Relaxed crystal structures

Mg3HgS4 (I-42m), relaxed in r2SCAN+rVV10:
{"group": "I-42m", "cell": {"a": 5.705, "c": 11.402}, "sites": [["Mg", "4d", 0, 0.5, 0.25], ["Hg", "2a", 0, 0, 0], ["Mg", "2b", 0, 0, 0.5], ["S", "8i", 0.2404, 0.2404, 0.3707]]}
